Relaxed crystal structures

Rb2PtAs2 (Cmmm), relaxed in PBE:
{"group": "Cmmm", "cell": {"a": 7.057, "b": 10.678, "c": 4.215}, "sites": [["Rb", "4i", 0, 0.3167, 0], ["Pt", "2a", 0, 0, 0], ["As", "4h", 0.188, 0, 0.5]]}

Rb2PtI6 (P4/mnc), relaxed in PBE:
{"group": "P4/mnc", "cell": {"a": 7.97, "c": 12.078}, "sites": [["Rb", "4d", 0, 0.5, 0.25], ["Pt", "2a", 0, 0, 0], ["I", "4e", 0, 0, 0.2245], ["I", "8h", 0.2749, 0.2013, 0]]}

Rb4PtGe4 (I-4), relaxed in PBE:
{"group": "I-4", "cell": {"a": 10.848, "c": 6.138}, "sites": [["Rb", "8g", 0.2679, 0.1299, 0.858], ["Pt", "2a", 0, 0, 0], ["Ge", "8g", 0.1167, 0.0475, 0.354]]}
